Relaxed structures from a DFT study of one W atom on free-standing monolayer 1T-SnS2 with two S vacancies, one in each face and as close as they can be

They can include metastable forms and reference structures, such as a clean host or a free molecule. Learned potentials proposed many of the starting structures, and made any amorphous part.

A slab (S30Sn16W), relaxed in r2SCAN+rVV10:
47
Lattice="14.6204 0 0 -7.3102 12.6617 0 0 0 17" pbc="T T F"
S 0.939 2.606 6.17
S 4.752 2.733 6.199
S -0.941 5.775 6.238
S 4.441 8.9 6.217
S 2.753 5.748 6.262
S -2.769 8.985 6.34
S 0.893 8.966 6.29
S -4.636 12.148 6.349
S -0.9 12.142 6.34
S 11.854 2.608 6.355
S 8.273 2.672 6.399
S 10.045 5.823 6.362
S 2.75 12.184 6.396
S 6.44 5.948 6.512
S 8.317 9.101 6.453
Sn 2.943 1.697 7.471
Sn -0.832 1.574 7.637
Sn 4.468 10.858 7.645
Sn 0.9 4.75 7.681
Sn 2.712 7.847 7.747
Sn -0.918 7.901 7.738
Sn 6.466 1.593 7.815
Sn -2.731 4.763 7.772
Sn 4.6 4.796 7.813
Sn 0.906 11.037 7.808
Sn -2.694 11.061 7.82
Sn 10.061 1.618 7.896
Sn 8.243 4.801 7.892
Sn -4.564 7.916 7.861
Sn -6.282 11.085 7.949
Sn 6.395 7.999 8.148
S 2.7 3.553 9.124
S -0.857 3.659 9.145
S 4.536 0.571 9.174
S -2.695 6.849 9.248
S 0.885 6.805 9.185
S 2.704 9.934 9.23
S 8.22 0.489 9.303
S 6.383 3.675 9.29
S 10.083 3.723 9.306
S -0.897 10.022 9.272
W 6.148 12.066 9.295
S 4.304 6.695 9.376
S 8.421 6.787 9.441
S -4.457 10.047 9.353
S 11.72 0.685 9.84
S 6.908 10.786 10.83

A slab (S30Sn16W), relaxed in r2SCAN+rVV10:
47
Lattice="14.6204 0 0 -7.3102 12.6617 0 0 0 17" pbc="T T F"
Sn 13.432 1.055 6.419
S 11.564 2.769 7.019
S 0.738 2.525 7.304
S -0.927 5.888 7.333
S 8.097 2.65 7.41
S 2.82 5.879 7.424
S 10.017 5.882 7.41
S 6.383 5.849 7.503
S -2.751 8.987 7.473
S 0.937 8.993 7.478
S -4.451 12.142 7.473
S 2.788 12.069 7.479
S -0.888 12.168 7.497
S 4.42 2.599 7.614
S 4.589 9.053 7.561
S 8.16 9.105 7.555
Sn 10.049 1.594 8.678
Sn -2.69 4.725 8.698
Sn 0.984 4.827 8.842
Sn 8.252 4.751 8.881
Sn -0.932 7.924 8.9
Sn -4.574 7.956 8.943
Sn -2.749 11.099 8.936
Sn 0.89 11.099 8.942
Sn 6.373 1.597 8.981
Sn 4.582 4.751 8.986
Sn 2.729 7.905 8.953
Sn 6.423 7.922 9.032
Sn -6.416 11.24 8.995
W -0.223 1.347 9.069
Sn 2.692 1.508 9.202
Sn 4.492 10.899 9.256
S 12.391 0.574 9.898
S -0.715 3.383 10.063
S 10.215 3.603 10.227
S 8.34 0.566 10.348
S -2.722 6.792 10.323
S 6.475 3.713 10.413
S 8.286 6.813 10.411
S 0.892 6.876 10.369
S 4.561 6.867 10.427
S -0.936 10.023 10.394
S -4.625 10.101 10.419
S 4.615 0.506 10.522
S 2.786 3.808 10.457
S 2.611 9.965 10.536
S 6.395 9.909 10.581

A slab (S30Sn16W), relaxed in r2SCAN+rVV10:
47
Lattice="14.6204 0 0 -7.3102 12.6617 0 0 0 17" pbc="T T F"
S 0.898 2.721 6.749
S 4.606 8.864 6.695
S 0.898 8.961 6.692
S -4.508 12.084 6.75
S 2.667 12.221 6.693
S -0.937 5.777 6.805
S 2.77 5.777 6.788
S -2.778 8.965 6.805
S -0.925 12.175 6.786
S 11.856 2.608 6.896
S 8.201 2.658 6.891
S 6.4 5.777 6.892
S 10.046 5.802 6.877
S 8.184 8.968 6.898
S 4.474 2.586 7.021
Sn 4.362 10.963 7.902
Sn -0.787 1.667 8.187
Sn -0.925 7.909 8.215
Sn 2.684 7.872 8.181
Sn -6.263 11.149 8.19
Sn 0.847 11.053 8.179
Sn 10.02 1.633 8.345
Sn -2.725 4.771 8.33
Sn 0.933 4.753 8.268
Sn -4.543 7.92 8.331
Sn 6.423 7.865 8.347
Sn -2.729 11.097 8.267
Sn 6.379 1.584 8.367
Sn 4.56 4.736 8.369
Sn 8.228 4.753 8.37
Sn 2.676 1.547 8.619
W 6.102 11.968 9.54
S 2.702 10.004 9.563
S 8.271 0.473 9.739
S -0.874 3.69 9.744
S 0.901 6.881 9.689
S 4.545 6.93 9.742
S -0.903 10.005 9.688
S -4.553 10.064 9.745
S 6.414 3.704 9.836
S 10.072 3.728 9.818
S -2.727 6.868 9.775
S 8.262 6.862 9.819
S 4.779 0.404 9.884
S 2.737 3.94 9.885
S 11.795 0.599 10.306
S 6.411 9.92 10.308

A slab (S30Sn16W, net moment 2 μB), relaxed in r2SCAN+rVV10:
47
Lattice="14.6204 0 0 -7.3102 12.6617 0 0 0 17" pbc="T T F"
S 2.52 11.929 5.813
S 4.619 2.796 6.146
S 8.075 2.869 6.124
S -1.084 12.18 6.144
S 4.487 8.723 6.188
S 0.701 8.833 6.227
S -4.701 12.253 6.269
S 2.56 5.741 6.405
S 6.392 5.914 6.406
S -2.882 8.956 6.387
S 8.104 9.018 6.413
S 10.121 5.841 6.573
S 0.778 2.613 6.709
S -1.111 5.625 6.665
Sn 4.323 10.975 7.21
Sn 10.051 1.652 7.271
Sn 2.876 1.798 7.529
Sn 0.802 11.08 7.487
Sn 6.42 1.656 7.602
Sn 2.612 7.882 7.735
Sn -2.836 11.14 7.713
Sn 8.106 11.198 7.701
S 12.881 1.212 7.831
Sn 4.55 4.841 7.798
Sn 8.211 4.8 7.858
Sn -1.007 7.962 7.875
Sn 6.281 7.968 7.927
Sn 9.915 8.01 7.92
Sn 0.842 4.719 8.072
Sn -2.807 4.967 8.425
S 8.305 0.56 8.892
S 2.638 10.105 8.954
S 4.499 0.635 9.088
W 5.945 12.101 9.091
S 6.382 3.662 9.206
S -4.706 10.242 9.232
S -0.958 10.182 9.154
S 2.852 3.675 9.317
S 9.969 3.663 9.338
S 4.427 6.869 9.294
S 0.865 6.974 9.337
S 8.144 6.897 9.368
S -2.84 7.172 9.537
S 6.135 9.805 9.655
S -0.909 3.989 9.829
Sn 0.234 1.617 9.948
S 13.058 0.198 11.187

A slab (S30Sn16W, net moment 2 μB), relaxed in r2SCAN+rVV10:
47
Lattice="14.6204 0 0 -7.3102 12.6617 0 0 0 17" pbc="T T F"
S -4.46 12.069 5.859
S 2.543 12.062 5.853
S -0.959 12.232 6.087
S 4.525 8.818 6.184
S 8.18 8.815 6.182
S 4.549 2.881 6.288
S 8.147 2.883 6.28
S -2.721 8.853 6.304
S 0.806 8.852 6.304
S 6.351 5.916 6.507
S 2.5 5.748 6.622
S 10.205 5.747 6.619
S -0.956 5.447 6.913
S 13.676 1.289 7.023
Sn -6.29 11.062 7.196
Sn 4.373 11.064 7.199
Sn 2.563 1.703 7.492
Sn 10.138 1.705 7.469
Sn -2.774 11.182 7.518
Sn 0.857 11.181 7.516
Sn 6.351 1.688 7.654
Sn 2.703 7.985 7.807
Sn 10.002 7.983 7.805
Sn 8.187 4.821 7.948
Sn -0.957 8.047 7.927
Sn 6.353 8.051 7.92
Sn 4.519 4.822 7.951
Sn -2.818 4.996 8.548
Sn 0.903 4.998 8.552
W 6.354 12.461 8.605
S 4.442 0.615 8.971
S 8.271 0.618 8.962
S -4.669 10.228 8.973
S 2.752 10.23 8.975
S -0.957 10.271 9.113
S 6.354 3.691 9.331
S 4.492 6.985 9.343
S 8.215 6.983 9.34
S 6.351 10.047 9.415
S 2.751 3.776 9.53
S 9.957 3.77 9.522
S -2.807 7.239 9.55
S 0.892 7.241 9.552
S 0.828 0.375 9.897
S 11.89 0.385 9.907
S -0.956 4.079 10.072
Sn -0.946 1.715 11.147

A slab (S30Sn16W, net moment 2 μB), relaxed in r2SCAN+rVV10:
47
Lattice="14.6204 0 0 -7.3102 12.6617 0 0 0 17" pbc="T T F"
S -4.477 12.083 6.42
S 4.676 2.726 6.466
S 4.557 8.922 6.479
S 2.611 12.158 6.545
S 8.213 2.67 6.633
S 6.401 5.827 6.607
S -2.741 8.898 6.59
S 0.849 8.916 6.588
S 8.177 9.059 6.581
S -0.926 12.15 6.575
S 2.643 5.726 6.653
S 10.092 5.757 6.678
S -0.924 5.621 6.774
S 12.039 2.315 6.937
S 0.608 2.22 7.102
Sn 2.926 1.564 7.745
Sn 4.65 11.09 7.799
W 13.557 0.87 7.931
Sn 6.401 1.593 8.049
Sn 2.733 7.946 8.019
Sn -2.77 11.065 7.969
Sn 0.896 11.073 8.016
Sn 8.087 11.178 8.004
Sn 4.555 4.782 8.059
Sn 8.216 4.774 8.101
Sn -0.938 7.896 8.12
Sn 6.375 7.934 8.067
Sn 10.01 7.943 8.058
Sn 9.94 1.565 8.16
Sn 11.866 4.695 8.301
Sn 0.898 4.762 8.322
S 4.478 0.557 9.441
S 2.842 10.138 9.387
S -4.663 10.152 9.446
S 2.765 3.624 9.522
S 6.355 3.689 9.524
S 4.518 6.857 9.504
S 8.206 6.88 9.528
S 6.325 9.932 9.527
S -0.955 10.063 9.498
S 8.111 0.502 9.578
S -2.799 6.931 9.591
S 0.959 6.98 9.591
S 12.055 0.63 9.697
S 9.976 3.753 9.668
S -0.876 4.037 9.982
Sn -0.328 1.561 10.58

A slab (S30Sn16W), relaxed in r2SCAN+rVV10:
47
Lattice="14.6204 0 0 -7.3102 12.6617 0 0 0 17" pbc="T T F"
S 0.747 2.639 6.562
S 4.801 2.682 6.667
S 11.752 2.684 6.717
S 2.879 5.865 6.705
S 2.676 12.17 6.744
S 6.474 12.291 6.739
S 8.172 2.679 6.802
S -0.969 5.895 6.765
S 6.469 5.886 6.83
S 10.051 5.942 6.84
S 4.663 8.917 6.762
S 0.96 8.966 6.845
S 8.372 9.055 6.925
S -2.68 9.105 7.048
S -0.957 12.063 6.987
W 13.616 1.707 7.659
Sn 2.87 1.429 7.842
Sn 1.043 4.739 8.078
Sn 4.64 11.073 8.131
Sn 9.941 1.635 8.21
Sn 4.636 4.735 8.211
Sn -2.783 4.834 8.208
Sn 6.408 1.583 8.321
Sn 8.241 4.802 8.308
Sn -0.807 7.864 8.343
Sn 2.834 7.911 8.25
Sn 6.482 7.974 8.321
Sn 1.031 11.076 8.302
Sn -4.512 7.969 8.436
Sn -6.257 11.207 8.397
Sn -2.456 10.959 8.798
S 12.041 0.683 9.366
S -0.822 3.465 9.384
S 2.799 3.453 9.5
S 6.408 3.709 9.75
S 10.093 3.732 9.727
S 1.049 6.765 9.692
S 4.625 6.839 9.72
S 2.882 10.024 9.702
S 4.601 0.538 9.818
S 8.274 0.551 9.774
S -2.645 6.797 9.812
S 8.252 6.895 9.825
S 6.474 10.106 9.766
S -0.6 9.898 9.975
S -4.415 9.982 10.008
Sn -0.267 1.133 10.438

A slab (S30Sn16W, net moment 2 μB), relaxed in r2SCAN+rVV10:
47
Lattice="14.6204 0 0 -7.3102 12.6617 0 0 0 17" pbc="T T F"
S 0.65 2.779 6.839
S -4.639 12.222 6.773
S 6.18 12.359 6.845
S 0.866 9.042 7.043
S -1.096 5.866 7.13
S 2.79 5.89 7.136
S -2.854 8.976 7.12
S 4.557 8.954 7.137
S -0.937 12.296 7.12
S 2.638 12.328 7.131
S 8.246 2.663 7.245
S 10.082 5.84 7.246
S 6.374 5.862 7.209
S 4.483 2.704 7.295
S 8.163 9.078 7.297
W 0.773 0.655 7.482
Sn -0.945 8.02 8.536
Sn 0.845 11.121 8.536
Sn -2.843 11.183 8.474
Sn 0.858 4.814 8.56
Sn 2.697 7.984 8.558
Sn 4.523 11.161 8.562
Sn 6.357 1.662 8.682
Sn 8.195 4.81 8.693
Sn 4.544 4.857 8.684
Sn 6.329 7.948 8.684
Sn 10.004 7.977 8.683
Sn 9.883 1.528 8.839
Sn -2.737 4.99 8.841
Sn 2.822 1.757 8.957
Sn 8.154 10.991 8.96
S 0.858 6.985 10.004
S -0.987 10.112 9.972
S 2.643 10.077 10.005
S 11.799 0.584 10.134
S 10.125 3.696 10.121
S -0.964 3.804 10.139
S 4.505 6.941 10.129
S 4.569 0.539 10.182
S 8.1 0.527 10.19
Sn -0.343 1.301 10.165
S 6.348 3.739 10.163
S 2.712 3.859 10.227
S 8.199 6.946 10.163
S -2.763 7.035 10.192
S 6.274 10.034 10.226
S -4.539 10.084 10.184

A slab (S30Sn16W), relaxed in r2SCAN+rVV10:
47
Lattice="14.6204 0 0 -7.3102 12.6617 0 0 0 17" pbc="T T F"
S 0.819 2.775 5.845
S 2.803 5.794 6.07
S 4.659 8.894 6.092
S 4.76 2.55 6.156
S 11.774 2.711 6.175
S 6.494 5.651 6.159
S -0.983 5.921 6.169
S 2.742 12.12 6.215
S 10.011 5.904 6.342
S 0.885 8.994 6.252
S 8.298 2.55 6.427
S -0.978 12.036 6.478
S -2.857 9.212 6.57
S 8.187 9.211 6.686
Sn 2.756 1.373 7.306
Sn -0.886 1.718 7.298
Sn 4.567 10.993 7.422
Sn 0.928 4.728 7.456
Sn 6.481 7.72 7.504
Sn 4.581 4.635 7.581
Sn 2.756 7.859 7.576
Sn -2.76 4.788 7.687
Sn 8.269 4.689 7.81
Sn -0.888 7.881 7.77
Sn 1.005 11.073 7.771
Sn 6.426 1.518 7.857
Sn 9.963 7.97 7.917
Sn 10.107 1.578 7.959
Sn -2.492 10.981 8.329
S 2.7 3.507 8.856
S -0.843 3.646 8.957
S 4.616 6.841 9.003
S 1.024 6.73 9.065
S 2.92 9.951 9.055
S 6.351 3.684 9.207
S -2.693 6.811 9.225
W 6.318 12.254 9.196
S 8.175 0.403 9.342
S 4.58 0.513 9.347
S 10.098 3.845 9.306
S 8.121 6.813 9.268
S -0.601 9.866 9.42
S -4.256 9.817 9.718
S 11.815 0.638 9.806
S 0.882 0.559 9.964
S 6.393 10.175 10.06
Sn -6.039 10.976 11.155

A slab (S30Sn16W), relaxed in r2SCAN+rVV10:
47
Lattice="14.6204 0 0 -7.3102 12.6617 0 0 0 17" pbc="T T F"
S 11.789 2.64 6.03
S 2.652 12.143 6.03
S 7.957 2.746 6.071
S 0.921 2.708 6.201
S 4.472 8.86 6.204
S 2.658 5.807 6.287
S -1.009 5.854 6.253
S 9.904 5.914 6.319
S 0.783 8.958 6.254
S -1.122 12.14 6.32
S 4.422 2.632 6.363
S 6.287 5.866 6.361
S -2.966 9.053 6.47
S 7.976 9.424 6.786
S -5.131 12.05 6.789
Sn 9.802 1.681 7.245
Sn 13.706 1.512 7.37
Sn 4.59 11.048 7.374
Sn 11.797 4.748 7.646
Sn 0.833 11.083 7.646
Sn 6.279 1.587 7.732
Sn 0.821 4.749 7.711
Sn 8.121 4.779 7.73
Sn 2.655 7.926 7.712
Sn 4.471 4.758 7.786
Sn -1.036 7.939 7.791
W 7.417 11.498 7.914
Sn 2.661 1.6 7.968
Sn 6.301 7.904 7.966
Sn 9.903 7.966 7.988
Sn -2.9 11.113 7.99
S 8.311 0.577 9.003
S -1.031 3.472 9.025
S 10.013 3.525 9.002
S 2.833 10.167 9.027
S 6.347 3.676 9.209
S -2.789 6.736 9.237
S 0.826 6.864 9.189
S -0.87 10.058 9.238
S 2.636 3.787 9.285
S 4.398 6.834 9.284
S 4.639 0.568 9.38
S 8.185 6.711 9.376
S 0.854 0.419 9.587
S 6.424 10.056 9.587
S -4.232 9.781 9.747
Sn -6.176 10.904 10.97

A slab (S30Sn16W, net moment 2 μB), relaxed in r2SCAN+rVV10:
47
Lattice="14.6204 0 0 -7.3102 12.6617 0 0 0 17" pbc="T T F"
S 0.914 2.746 6.421
S 4.696 2.69 6.466
S 4.521 8.846 6.542
S 2.693 12.151 6.477
S 8.244 2.632 6.607
S 11.932 2.556 6.58
S -0.977 5.843 6.59
S 2.746 5.788 6.574
S 6.416 5.78 6.631
S 0.832 8.942 6.587
S 10.03 5.865 6.676
S -1.032 12.091 6.652
S -2.906 9.055 6.773
S 8.022 9.274 6.936
S -5.084 12.082 7.102
Sn 2.815 1.755 7.748
Sn 4.616 11.146 7.797
W 7.529 11.31 7.931
Sn 13.723 1.418 8.002
Sn 0.885 4.734 7.97
Sn 4.578 4.75 8.048
Sn 2.725 7.905 8.014
Sn 0.935 11.059 8.018
Sn 6.418 1.557 8.059
Sn 10.057 1.557 8.065
Sn 8.241 4.732 8.099
Sn 11.882 4.701 8.058
Sn -0.943 7.905 8.119
Sn 6.323 7.829 8.157
Sn 9.996 7.933 8.3
Sn -2.739 11.062 8.322
S -0.853 3.551 9.445
S 2.72 3.604 9.441
S 2.888 10.057 9.385
S 8.197 0.487 9.503
S 11.762 0.515 9.525
S 4.521 0.586 9.523
S 6.371 3.663 9.523
S 10.06 3.67 9.527
S 0.925 6.807 9.497
S -2.71 6.776 9.589
S 4.488 6.777 9.576
S -0.787 10.006 9.59
S 8.235 6.767 9.666
S 6.572 10.129 9.695
S -4.254 9.888 9.981
Sn -6.123 11.602 10.579

A slab (S30Sn16W, net moment 2 μB), relaxed in r2SCAN+rVV10:
47
Lattice="14.6204 0 0 -7.3102 12.6617 0 0 0 17" pbc="T T F"
S 0.949 2.536 6.77
S -4.576 11.844 6.84
S 6.485 11.833 6.846
S 0.952 8.896 7.044
S -0.966 5.708 7.117
S 2.869 5.706 7.118
S -2.778 8.786 7.128
S 4.682 8.786 7.131
S -0.813 12.137 7.14
S 2.72 12.136 7.141
S 8.261 2.591 7.211
S 6.427 5.814 7.245
S 10.095 5.814 7.243
S 4.582 2.532 7.297
S 11.94 2.533 7.295
W 0.952 0.346 7.483
Sn 0.951 4.612 8.468
Sn -0.838 7.837 8.535
Sn 2.741 7.836 8.536
Sn -2.712 11.002 8.56
Sn 0.952 11.008 8.564
Sn 4.616 11.001 8.563
Sn 6.477 1.51 8.688
Sn 10.046 1.511 8.687
Sn 4.614 4.678 8.681
Sn 8.261 4.695 8.692
Sn 11.908 4.678 8.679
Sn -4.36 7.8 8.835
Sn 6.26 7.798 8.84
Sn 2.93 1.568 8.961
Sn 13.593 1.57 8.957
S 0.951 6.753 9.97
S -0.835 9.914 10.006
S 2.738 9.914 10.007
S 8.263 0.434 10.134
S 8.262 6.925 10.119
S -4.501 9.929 10.134
S 6.401 9.927 10.139
S 4.697 0.421 10.23
S 11.828 0.421 10.228
S 6.41 3.633 10.163
S 10.113 3.633 10.163
S -0.849 3.693 10.18
S 2.749 3.692 10.182
S -2.602 6.755 10.187
S 4.503 6.753 10.19
Sn -6.361 11.716 10.167

A slab (S30Sn16W, net moment 4 μB), relaxed in r2SCAN+rVV10:
47
Lattice="14.6204 0 0 -7.3102 12.6617 0 0 0 17" pbc="T T F"
S 6.808 11.939 6.32
S 0.903 2.966 7.007
S 4.78 2.634 7.306
S 2.905 5.916 7.342
S -0.916 5.967 7.4
S 4.968 8.838 7.366
S 11.826 2.691 7.466
S 6.529 5.703 7.509
S 8.292 8.796 7.548
S 1.001 9.064 7.497
S 2.723 12.238 7.539
S 8.287 2.615 7.576
S 10.107 5.871 7.581
S -0.941 12.07 7.631
S -2.722 9.172 7.704
W 6.655 10.496 7.866
Sn 2.69 1.518 8.291
Sn -0.786 1.666 8.68
Sn 0.993 4.795 8.689
Sn 4.603 4.658 8.843
Sn -2.663 4.79 8.935
Sn 2.883 7.96 8.87
Sn 6.398 1.557 9.025
Sn 8.308 4.683 9.033
Sn -0.791 7.923 8.972
Sn 1.002 11.132 9.005
Sn 10.091 1.657 9.076
Sn 6.528 7.655 9.078
Sn -4.483 7.947 9.13
Sn 4.492 11.42 9.168
Sn -2.471 11.017 9.426
S 2.712 3.477 10.06
S -0.767 3.765 10.246
Sn -6.32 11.664 10.219
S 1.089 6.816 10.297
S 6.373 3.677 10.438
S 4.6 6.757 10.394
S 2.886 10.021 10.412
S 4.599 0.515 10.493
S 8.246 0.549 10.496
S 10.144 3.752 10.5
S -2.607 6.865 10.472
S 6.545 9.838 10.476
S 11.8 0.677 10.645
S 8.319 6.761 10.559
S -0.629 9.919 10.619
S -4.404 9.997 10.68

A slab (S30Sn16W, net moment 2 μB), relaxed in r2SCAN+rVV10:
47
Lattice="14.6204 0 0 -7.3102 12.6617 0 0 0 17" pbc="T T F"
S 0.933 2.949 6.222
S 11.794 2.733 6.538
S 2.829 5.846 6.543
S 4.658 8.796 6.504
S 2.664 12.209 6.531
S 4.717 2.619 6.648
S -0.948 5.952 6.584
S 0.908 9.009 6.645
S 6.461 5.777 6.732
S 10.077 5.848 6.73
S 8.286 8.804 6.736
S 8.286 2.62 6.77
S -0.995 12.097 6.844
S -2.779 9.201 6.902
S 7.824 11.68 7.109
Sn -0.784 1.912 7.631
Sn 4.41 10.919 7.677
Sn 2.733 1.544 7.876
Sn 0.971 4.826 7.911
Sn 2.779 7.871 8.043
Sn 4.625 4.726 8.111
Sn -2.73 4.83 8.105
Sn 0.961 11.088 8.128
Sn 6.448 1.581 8.241
Sn 10.157 1.608 8.203
Sn 8.266 4.744 8.219
Sn -0.878 7.927 8.151
Sn 6.516 7.923 8.189
Sn 10.017 7.945 8.244
Sn -2.519 11.017 8.656
W 6.491 12.115 8.718
S 2.709 3.646 9.406
S -0.823 3.726 9.387
S 2.873 10.014 9.433
S 0.985 6.817 9.516
S 4.584 6.852 9.549
S 8.337 0.495 9.63
S 10.14 3.718 9.642
S -2.687 6.868 9.629
S 11.888 0.49 9.714
S 6.411 3.684 9.669
S 8.244 6.822 9.731
S 4.667 0.53 9.765
S -0.646 9.927 9.799
S -4.361 9.889 9.944
S 6.325 9.924 9.935
Sn -6.361 11.239 10.778

A slab (S30Sn16W, net moment 2 μB), relaxed in r2SCAN+rVV10:
47
Lattice="14.6204 0 0 -7.3102 12.6617 0 0 0 17" pbc="T T F"
S 6.509 12.047 6.612
S 1.102 2.913 6.958
S 4.608 8.735 6.996
S 2.52 12.18 6.997
S 11.867 2.733 7.114
S -0.865 5.843 7.244
S 2.85 5.804 7.204
S 0.927 8.95 7.204
S 8.447 8.932 7.225
S 8.266 2.64 7.278
S 6.495 5.804 7.261
S 10.124 5.821 7.31
S -2.688 8.918 7.32
S -0.968 12.151 7.252
S 4.561 2.575 7.405
Sn -0.691 1.942 8.24
Sn 4.142 10.808 8.162
Sn -5.582 11.176 8.396
Sn 1.02 4.799 8.631
Sn 0.823 11.064 8.645
Sn 10.152 1.571 8.654
Sn -2.684 4.782 8.722
Sn 4.678 4.775 8.748
Sn 2.764 7.836 8.655
Sn -0.873 7.902 8.728
Sn 6.536 7.985 8.655
Sn 6.453 1.577 8.786
Sn 8.306 4.74 8.755
Sn -4.477 7.897 8.845
Sn -2.73 11.078 8.821
W 6.375 11.978 8.787
Sn 2.784 1.627 9.05
S 2.759 10.006 10.021
S 11.978 0.353 10.08
S 8.366 0.492 10.127
S -0.79 3.638 10.066
S 4.685 6.949 10.119
S 10.173 3.632 10.179
S 6.483 3.704 10.226
S 0.978 6.852 10.163
S 8.256 6.853 10.206
S -0.87 10.012 10.204
S 6.46 10.098 10.158
S 2.814 3.885 10.256
S -2.645 6.803 10.261
S 4.794 0.498 10.365
S -4.575 9.922 10.388

A slab (S30Sn16W, net moment 2 μB), relaxed in r2SCAN+rVV10:
47
Lattice="14.6204 0 0 -7.3102 12.6617 0 0 0 17" pbc="T T F"
Sn 7.112 11.632 6.502
S 8.491 2.758 6.881
S 12.013 2.677 7.028
S 4.618 8.808 7.013
S 2.81 12.174 6.966
S 4.635 2.558 7.129
S 2.825 5.777 7.117
S 6.5 5.803 7.113
S 0.949 8.937 7.092
S -0.847 12.096 7.053
S 1.189 2.663 7.158
S -0.816 5.851 7.179
S 10.202 5.952 7.171
S -2.752 9.143 7.498
S 8.118 9.321 7.528
S -5.077 11.873 7.614
Sn 6.709 1.673 8.153
Sn 4.748 11.125 8.433
Sn -0.826 1.5 8.548
Sn 10.212 1.573 8.462
Sn 8.347 4.778 8.526
Sn 2.833 7.908 8.533
Sn 1.065 11.085 8.47
Sn -2.59 4.71 8.579
Sn 1.042 4.732 8.611
Sn 4.665 4.713 8.568
Sn 6.37 7.885 8.636
Sn -0.786 7.944 8.696
Sn 2.799 1.559 8.798
Sn -4.365 7.799 8.899
Sn -2.5 11.272 9.014
W -6.205 10.89 9.448
S 8.245 0.592 9.859
S 6.524 3.578 9.91
S 2.932 10.073 9.905
S 11.829 0.538 10.039
S -0.787 3.593 10.024
S 10.15 3.668 9.954
S 2.899 3.813 10.143
S 1.044 6.847 10.069
S 4.631 6.788 10.067
S 8.299 6.777 10.097
S -2.53 6.736 10.211
S -0.545 10.018 10.171
S 6.465 9.938 10.254
S 0.961 0.22 10.427
S -4.54 9.844 10.498

A slab (S30Sn16W, net moment 2 μB), relaxed in r2SCAN+rVV10:
47
Lattice="14.6204 0 0 -7.3102 12.6617 0 0 0 17" pbc="T T F"
S 13.13 0.364 5.946
S 2.465 11.875 6.63
S 8.225 2.768 6.92
S 4.471 8.782 6.98
S -1.044 12.188 6.99
S 4.558 2.754 7.061
S 0.734 8.81 7.098
S 8.112 9.07 7.076
S -4.647 12.243 7.076
S 6.39 5.82 7.155
S -2.823 8.986 7.206
S 2.522 5.665 7.322
S 10.17 5.899 7.343
S -1.072 5.588 7.603
Sn 10.24 1.437 7.945
W 13.317 0.599 8.072
Sn 4.455 10.95 8.23
Sn 0.849 11.101 8.326
Sn 6.516 1.627 8.433
S 0.349 2.216 8.358
Sn 2.891 1.657 8.514
Sn -2.845 11.182 8.524
Sn 7.906 11.173 8.453
Sn 4.564 4.79 8.64
Sn 8.299 4.758 8.594
Sn 2.663 7.904 8.563
Sn 6.333 7.899 8.61
Sn -0.992 8.018 8.75
Sn 9.899 8.08 8.653
Sn 0.854 4.835 9.166
Sn -2.807 5.05 9.288
S 8.47 0.592 9.697
S 2.702 10.129 9.837
S 4.625 0.62 9.994
S 6.459 3.659 9.994
S 6.245 9.888 10.027
S -0.935 10.228 9.992
S -4.806 10.309 9.985
S 10.071 3.61 10.064
S 4.494 6.859 10.068
S 8.18 6.876 10.081
S 12.574 0.615 10.335
S 2.864 3.674 10.25
S 0.921 7.103 10.256
S -2.88 7.269 10.354
S -0.976 4.272 10.942
Sn -0.053 1.895 11.054

A slab (S30Sn16W, net moment 2 μB), relaxed in r2SCAN+rVV10:
47
Lattice="14.6204 0 0 -7.3102 12.6617 0 0 0 17" pbc="T T F"
S 6.551 11.974 6.315
S 2.492 11.992 6.431
S 7.95 2.882 6.781
S 4.515 8.811 6.805
S -1.137 12.248 6.84
S 0.735 8.916 6.873
S -4.817 12.206 6.881
S 0.522 2.851 7.028
S 6.348 5.854 7.048
S 4.312 2.696 7.124
S 2.592 5.799 7.066
S -2.908 9.014 7.08
S 10.093 5.839 7.192
S 8.178 9.046 7.17
S -1.132 5.753 7.28
W 0.399 0.676 7.665
Sn 10.066 1.694 7.708
Sn 4.494 11.122 7.832
Sn 0.829 11.178 8.126
Sn 6.36 1.67 8.337
Sn 2.654 8.011 8.356
Sn -2.905 11.226 8.393
Sn 4.511 4.838 8.501
Sn 8.194 4.78 8.524
Sn 6.292 7.926 8.512
Sn -0.997 8.068 8.525
Sn 9.958 7.958 8.612
Sn 0.826 4.862 8.676
Sn 2.733 1.722 8.834
S 13.028 0.688 8.925
Sn 8.08 10.909 8.868
Sn -2.819 4.982 8.99
S 8.389 0.659 9.487
S 2.734 10.257 9.565
S -0.943 10.259 9.793
S 6.347 3.702 9.922
S 4.438 6.93 9.928
S 6.086 9.993 9.941
S 4.622 0.594 9.992
S 10.007 3.697 9.975
S 8.125 6.881 10.021
S 0.889 7.081 9.966
S 2.7 3.896 10.126
S -4.576 10.108 10.105
S -2.804 7.128 10.194
S -0.886 3.98 10.343
Sn -0.076 1.496 10.685

A slab (S30Sn16W, net moment 2 μB), relaxed in r2SCAN+rVV10:
47
Lattice="14.6204 0 0 -7.3102 12.6617 0 0 0 17" pbc="T T F"
S -4.63 12.195 6.757
S 0.79 2.802 6.887
S -0.726 5.955 6.932
S 9.767 5.927 6.982
S -2.829 9.011 6.988
S 6.178 12.311 6.998
S 0.927 9.11 7.091
S -0.93 12.287 7.129
S 2.739 5.869 7.212
S 6.324 5.875 7.214
S 4.545 9.103 7.242
S 4.482 2.701 7.286
S 8.223 2.663 7.252
S 8.121 9.131 7.28
S 2.733 12.369 7.282
W 0.804 0.659 7.466
Sn 11.889 4.552 8.156
Sn -0.981 7.95 8.435
Sn -2.839 11.141 8.424
Sn 10.027 7.881 8.5
Sn 8.213 4.828 8.646
Sn 0.834 4.884 8.618
Sn 2.685 8.019 8.633
Sn 0.828 11.134 8.604
Sn 6.345 1.667 8.679
Sn 4.549 4.872 8.706
Sn 6.348 7.964 8.69
Sn 4.497 11.212 8.727
Sn 2.836 1.754 8.934
Sn 9.846 1.621 8.967
Sn 8.202 10.998 8.967
S -2.76 6.695 9.764
S -1.058 10.046 9.93
S 0.833 7.004 10.033
S -0.862 3.843 10.097
S 6.36 3.771 10.137
S 8.213 6.941 10.104
S -4.484 9.993 10.1
S 2.652 10.119 10.113
S 4.546 0.501 10.16
S 8.039 0.505 10.23
S 11.807 0.628 10.19
Sn -0.271 1.375 10.182
S 9.946 3.757 10.158
S 2.664 3.873 10.193
S 4.513 6.988 10.158
S 6.266 10.111 10.243
